Relaxed structures: Pmn21 Ag3PS4(110) on P63mc AlN(10-10)

1 cell of Ag3PS4(110) on 4 of AlN(10-10), with [001] along [1-210]; the film is strained by −2.5% and −4.4% in the plane and +3.9% along its normal. The learned potential PET-MAD placed the film on the substrate, for up to three pairs of terminations. DFT then relaxed up to 6 Å on each side of the interface, with the rest of the substrate held and the rest of the film rigid, and the same atoms of each slab alone.

The interface (30 Ag, 56 Al, 56 N, 10 P and 40 S atoms), relaxed in r2SCAN+rVV10:
192
Lattice="6.2031 0 0 0 9.9436 0 0 0 57.6" pbc="T T F"
N 3.1 3.088 6.815
N 6.202 3.088 6.815
N 3.1 8.06 6.815
N 6.202 8.06 6.815
Al 3.099 4.838 7.011
Al 6.2 4.838 7.011
Al 3.099 9.81 7.011
Al 6.2 9.81 7.011
N 1.548 0.605 7.644
N 4.65 0.605 7.644
Al 1.55 2.504 7.581
Al 4.652 2.504 7.581
N 1.548 5.576 7.644
N 4.65 5.576 7.644
Al 1.55 7.476 7.581
Al 4.652 7.476 7.581
N 1.55 3.065 9.454
N 4.651 3.065 9.454
Al 1.55 4.949 9.491
Al 4.651 4.949 9.491
N 1.55 8.037 9.454
N 4.651 8.037 9.454
Al 1.55 9.921 9.491
Al 4.651 9.921 9.491
N 3.1 0.586 10.341
N 6.202 0.586 10.341
Al 3.101 2.49 10.337
Al 6.202 2.49 10.337
N 3.1 5.558 10.341
N 6.202 5.558 10.341
Al 3.101 7.461 10.337
Al 6.202 7.461 10.337
N 0 3.066 12.135
N 3.102 3.066 12.135
Al 0 4.963 12.135
Al 3.102 4.963 12.135
N 0 8.038 12.135
N 3.102 8.038 12.135
Al 0 9.935 12.135
Al 3.102 9.935 12.135
N 1.551 0.58 13.031
N 4.652 0.58 13.031
Al 1.551 2.478 13.031
Al 4.652 2.478 13.031
N 1.551 5.552 13.031
N 4.652 5.552 13.031
Al 1.551 7.449 13.031
Al 4.652 7.449 13.031
N 1.551 3.066 14.821
N 4.652 3.066 14.821
Al 1.551 4.963 14.821
Al 4.652 4.963 14.821
N 1.551 8.038 14.821
N 4.652 8.038 14.821
Al 1.551 9.935 14.821
Al 4.652 9.935 14.821
N 0 0.58 15.717
N 3.102 0.58 15.717
Al 0 2.478 15.717
Al 3.102 2.478 15.717
N 0 5.552 15.717
N 3.102 5.552 15.717
Al 0 7.449 15.717
Al 3.102 7.449 15.717
N 0 3.066 17.507
N 3.102 3.066 17.507
Al 0 4.963 17.507
Al 3.102 4.963 17.507
N 0 8.038 17.507
N 3.102 8.038 17.507
Al 0 9.935 17.507
Al 3.102 9.935 17.507
N 1.551 0.58 18.403
N 4.652 0.58 18.403
Al 1.551 2.478 18.403
Al 4.652 2.478 18.403
N 1.551 5.552 18.403
N 4.652 5.552 18.403
Al 1.551 7.449 18.403
Al 4.652 7.449 18.403
Al 1.548 0.001 20.2
Al 4.652 0.002 20.216
N 1.543 3.065 20.203
N 4.647 3.068 20.195
Al 1.546 4.963 20.189
Al 4.648 4.969 20.186
N 1.548 8.044 20.192
N 4.65 8.041 20.216
N 0.01 0.574 21.098
N 3.088 0.573 21.089
Al 3.101 2.459 21.075
Al 6.189 2.457 21.082
N 3.097 5.562 21.061
N 6.198 5.56 21.064
Al 0.013 7.453 21.079
Al 3.083 7.453 21.077
Al 3.101 0.039 22.944
N 3.107 3.085 22.876
N 6.162 3.08 22.895
Al 3.102 4.967 22.857
Al 6.184 4.965 22.86
N 0.047 8.072 22.913
N 3.049 8.073 22.916
Al 6.202 0.037 22.96
Al 1.539 2.466 23.64
N 4.644 5.66 23.612
Al 4.65 7.468 23.556
N 4.647 0.581 23.7
Al 4.627 2.375 23.74
N 1.544 5.524 23.655
N 1.556 0.657 23.776
Al 1.551 7.358 23.752
Ag 1.359 4.463 25.54
Ag 4.545 5.941 25.75
S 4.196 3.385 25.871
Ag 1.771 0.354 25.952
S 1.02 7.096 26.16
S 4.803 0.414 26.978
S 1.041 2.74 27.182
P 5.19 2.32 27.326
S 4.065 7.061 27.818
P 2.044 7.431 27.92
S 1.796 9.408 28.35
Ag 5.518 9.196 29.079
S 4.54 3.029 29.175
Ag 2.125 3.887 29.274
S 1.107 6.196 29.288
Ag 4.715 5.495 29.748
Ag 1.715 9.787 30.795
Ag 5.351 1.545 31.132
S 1.503 2.271 31.248
S 4.29 9.285 31.201
Ag 2.253 6.147 31.522
S 4.657 6.143 32.206
P 5.216 8.084 32.583
S 1.042 8.196 32.566
S 4.141 2.634 33.176
P 2.112 2.74 33.16
S 1.549 4.682 33.534
Ag 5.355 4.686 34.226
S 1.19 1.536 34.543
S 4.605 8.553 34.494
Ag 2.251 9.277 34.609
Ag 4.856 1.084 35.034
Ag 1.755 5.255 35.974
Ag 5.351 7.001 36.404
S 4.29 4.797 36.474
S 1.503 7.726 36.52
Ag 2.253 1.659 36.795
S 4.657 1.654 37.478
S 1.042 3.708 37.838
P 5.216 3.596 37.856
S 4.141 8.089 38.448
P 2.112 8.195 38.433
S 1.549 0.194 38.806
Ag 5.355 0.198 39.499
S 4.605 4.064 39.767
S 1.19 6.991 39.816
Ag 2.251 4.789 39.882
Ag 4.856 6.539 40.307
Ag 1.755 0.767 41.246
S 4.29 0.309 41.746
Ag 5.351 2.512 41.677
S 1.503 3.238 41.793
Ag 2.253 7.114 42.067
S 4.657 7.11 42.751
P 5.216 9.051 43.128
S 1.042 9.163 43.111
S 4.141 3.601 43.721
P 2.112 3.706 43.706
S 1.549 5.649 44.079
Ag 5.355 5.653 44.771
S 4.605 9.52 45.039
S 1.19 2.503 45.089
Ag 2.251 0.3 45.154
Ag 4.856 2.051 45.579
Ag 1.577 6.451 46.532
S 4.16 5.96 46.919
Ag 5.381 8.123 47.119
S 1.557 8.877 47.364
Ag 1.771 2.288 47.527
S 4.282 2.77 47.835
S 0.811 4.613 48.133
P 4.973 4.644 48.281
Ag 5.665 1.263 49.13
S 4.293 9.147 49.291
P 2.249 9.273 49.313
S 1.758 1.234 49.848
Ag 2.09 5.913 49.761
S 4.394 5.018 50.203
Ag 5.589 7.164 50.186
S 1.579 8.069 50.827

The strained slab of Pmn21 Ag3PS4(110) alone (30 Ag, 10 P and 40 S atoms), relaxed in r2SCAN+rVV10:
80
Lattice="6.2031 0 0 0 9.9436 0 0 0 38.4" pbc="T T F"
S 4.593 3.76 6.535
S 1.272 6.867 7.136
Ag 2.404 4.685 7.168
S 4.799 0.617 7.497
Ag 5.205 5.905 7.577
P 5.282 2.526 8.018
S 1.13 2.666 7.978
Ag 2.494 0.632 8.247
P 1.856 7.177 9.071
S 3.9 7.188 9.212
S 1.18 9.041 9.591
Ag 4.871 9.499 9.802
S 4.631 2.932 9.985
Ag 2.225 3.612 10.165
S 1.042 5.818 10.394
Ag 4.662 5.343 10.802
Ag 1.755 9.79 11.868
Ag 5.316 1.529 12.173
S 4.254 9.269 12.242
S 1.467 2.255 12.289
Ag 2.217 6.131 12.563
S 4.621 6.127 13.246
P 5.181 8.068 13.624
S 1.006 8.18 13.607
S 4.105 2.618 14.216
P 2.076 2.724 14.201
S 1.514 4.666 14.575
Ag 5.319 4.67 15.267
S 4.569 8.537 15.535
S 1.155 1.52 15.584
Ag 2.215 9.261 15.65
Ag 4.82 1.068 16.075
Ag 1.719 5.239 17.015
Ag 5.316 6.985 17.445
S 4.254 4.781 17.515
S 1.467 7.71 17.561
Ag 2.217 1.643 17.835
S 4.621 1.638 18.519
P 5.181 3.58 18.897
S 1.006 3.692 18.879
S 4.105 8.073 19.489
P 2.076 8.179 19.474
S 1.514 0.178 19.847
Ag 5.319 0.182 20.54
S 4.569 4.048 20.808
Ag 2.215 4.773 20.923
S 1.155 6.975 20.857
Ag 4.82 6.523 21.348
Ag 1.719 0.751 22.287
Ag 5.316 2.496 22.718
S 4.254 0.293 22.788
S 1.467 3.222 22.834
Ag 2.217 7.098 23.108
S 4.621 7.094 23.792
P 5.181 9.035 24.169
S 1.006 9.147 24.152
P 2.076 3.69 24.747
S 4.105 3.585 24.762
S 1.514 5.633 25.12
Ag 5.319 5.637 25.812
S 1.155 2.487 26.13
S 4.569 9.504 26.08
Ag 2.215 0.284 26.195
Ag 4.82 2.035 26.62
Ag 1.542 6.435 27.573
S 4.124 5.944 27.96
Ag 5.345 8.107 28.16
S 1.521 8.861 28.405
Ag 1.735 2.272 28.568
S 4.246 2.754 28.876
S 0.775 4.597 29.174
P 4.937 4.628 29.322
Ag 5.629 1.247 30.171
S 4.257 9.131 30.332
P 2.213 9.257 30.354
Ag 2.054 5.897 30.802
S 1.722 1.218 30.889
S 4.358 5.002 31.243
Ag 5.553 7.148 31.227
S 1.543 8.053 31.868
